Relaxed surfaces of SrCN2 (Pnma)

Miller indices refer to the conventional cell with roughly a = 12.5 Å, b = 4.0 Å, c = 5.4 Å. A slab's termination, or an adsorbate's site, needn't be the most stable one. Unless it was free, the lattice is the bulk crystal's, which may come from another functional.

A (100) slab (4 C, 8 N and 4 Sr atoms), relaxed in r2SCAN:
16
Lattice="3.966 0 0 0 5.4014 0 0 0 25.9204" pbc="T T F"
N 0.991 4.92 7.849
C 0.991 0.641 8.33
Sr 2.974 3.402 8.323
N 0.991 1.78 8.819
N 2.974 3.656 10.852
Sr 0.991 2.037 11.448
C 2.974 4.749 11.415
N 2.974 0.42 12.016
N 0.991 3.121 13.904
C 0.991 2.048 14.506
Sr 2.974 4.737 14.473
N 0.991 0.955 15.069
N 2.974 4.481 17.102
Sr 0.991 0.701 17.597
C 2.974 3.342 17.59
N 2.974 2.22 18.071

A (100) slab (4 C, 8 N and 4 Sr atoms), relaxed in r2SCAN:
16
Lattice="3.966 0 0 0 5.4014 0 0 0 25.9422" pbc="T T F"
N 2.974 4.388 7.896
C 2.974 3.255 8.35
Sr 0.991 0.479 8.482
N 2.974 2.126 8.864
N 0.991 4.92 10.886
Sr 2.974 3.265 11.319
C 0.991 0.592 11.492
N 0.991 1.685 12.05
N 2.974 3.717 13.892
C 2.974 4.809 14.451
Sr 0.991 2.137 14.623
N 2.974 0.482 15.056
N 0.991 3.276 17.078
Sr 2.974 4.922 17.46
C 0.991 2.147 17.593
N 0.991 1.013 18.046

A (011) slab (16 C, 32 N and 16 Sr atoms), relaxed in r2SCAN:
64
Lattice="6.701 0 0 0 12.4483 0 0 0 27.1205" pbc="T T F"
N 0.027 2.229 8.008
N 3.378 3.995 8.008
Sr 4.307 1.623 8.43
Sr 0.956 4.601 8.43
C 0.923 1.531 8.458
C 4.273 4.693 8.458
N 1.235 7.143 8.707
N 4.585 11.529 8.707
N 1.848 0.86 8.938
N 5.198 5.364 8.938
C 2.148 7.745 9.247
C 5.499 10.927 9.247
Sr 5.553 7.848 9.329
Sr 2.203 10.825 9.329
N 3.057 8.39 9.799
N 6.407 10.282 9.799
N 4.373 2.138 10.958
N 1.023 4.086 10.958
Sr 1.871 1.629 11.49
Sr 5.222 4.595 11.49
C 5.245 1.515 11.565
C 1.894 4.709 11.565
N 5.579 7.178 11.801
N 2.228 11.494 11.801
N 6.132 0.931 12.18
N 2.782 5.293 12.18
C 6.46 7.758 12.434
Sr 3.103 7.855 12.395
Sr 6.454 10.817 12.395
C 3.11 10.914 12.434
N 0.624 8.38 13.049
N 3.975 10.293 13.049
N 2.045 2.155 14.071
N 5.396 4.069 14.071
C 2.91 1.534 14.687
Sr 6.267 1.631 14.725
Sr 2.916 4.593 14.725
C 6.26 4.69 14.687
N 3.238 7.155 14.94
N 6.588 11.517 14.94
N 3.791 0.954 15.319
N 0.441 5.27 15.319
C 4.125 7.739 15.555
Sr 0.798 7.853 15.63
Sr 4.149 10.819 15.63
C 0.775 10.933 15.555
N 4.997 8.362 16.163
N 1.646 10.31 16.163
N 6.313 2.166 17.322
N 2.963 4.058 17.322
Sr 3.817 1.624 17.792
Sr 0.466 4.601 17.792
C 0.521 1.521 17.873
C 3.872 4.703 17.873
N 0.821 7.084 18.182
N 4.172 11.588 18.182
N 1.434 0.919 18.413
N 4.785 5.305 18.413
C 1.747 7.755 18.662
Sr 5.063 7.847 18.69
Sr 1.713 10.825 18.69
C 5.097 10.917 18.662
N 2.642 8.453 19.113
N 5.992 10.219 19.113

A (111) slab (16 C, 32 N and 16 Sr atoms), relaxed in r2SCAN:
64
Lattice="6.701 0 0 2.3473 12.8522 0 0 0 27.7142" pbc="T T F"
N 7.883 6.833 7.664
C 2.164 6.628 8.353
Sr 5.614 6.585 8.603
N 4.43 10.026 8.816
N 4.309 0.342 8.962
N 3.155 6.581 9.106
Sr 2.037 9.174 9.239
C 5.331 9.389 9.331
C 7.553 12.423 9.271
Sr 4.234 12.543 9.26
N 0.98 2.096 9.461
N 8.485 11.682 9.614
N 6.233 8.691 9.824
Sr 5.266 2.442 10.074
C 1.896 2.597 10.097
N 5.643 5.007 10.612
N 2.839 3.055 10.757
C 6.489 5.393 11.423
Sr 3.134 5.488 11.476
N 2.222 9.137 11.829
N 4.38 12.386 11.839
N 7.314 5.821 12.228
C 3.101 8.435 12.327
C 5.251 11.636 12.281
Sr 8.595 11.717 12.267
N 5.379 1.381 12.395
Sr 6.454 8.37 12.359
N 6.136 10.924 12.748
N 3.961 7.697 12.808
Sr 2.872 1.761 13.057
C 6.247 1.841 13.141
N 3.248 4.226 13.83
N 0.425 2.265 13.885
C 4.126 4.65 14.574
Sr 7.501 4.73 14.657
N 8.76 11.646 14.907
N 6.585 8.419 14.966
N 4.995 5.11 15.319
Sr 4.126 7.626 15.448
C 7.47 7.707 15.433
C 2.919 10.909 15.387
Sr 6.267 10.973 15.355
N 3.06 0.67 15.486
N 1.64 6.957 15.875
N 3.798 10.206 15.885
Sr 0.538 1.003 16.239
C 3.884 1.098 16.291
N 0.834 3.436 16.958
N 4.731 1.484 17.103
C 1.777 3.894 17.617
Sr 5.107 4.049 17.64
N 6.488 10.653 17.891
N 4.236 7.661 18.1
N 2.692 4.395 18.253
C 5.167 6.92 18.444
C 7.39 9.955 18.384
Sr 1.786 6.8 18.454
Sr 3.983 10.169 18.475
N 2.864 12.763 18.608
N 6.064 6.149 18.752
N 8.291 9.317 18.898
Sr 7.107 12.758 19.111
C 3.856 12.716 19.361
N 4.837 12.51 20.05
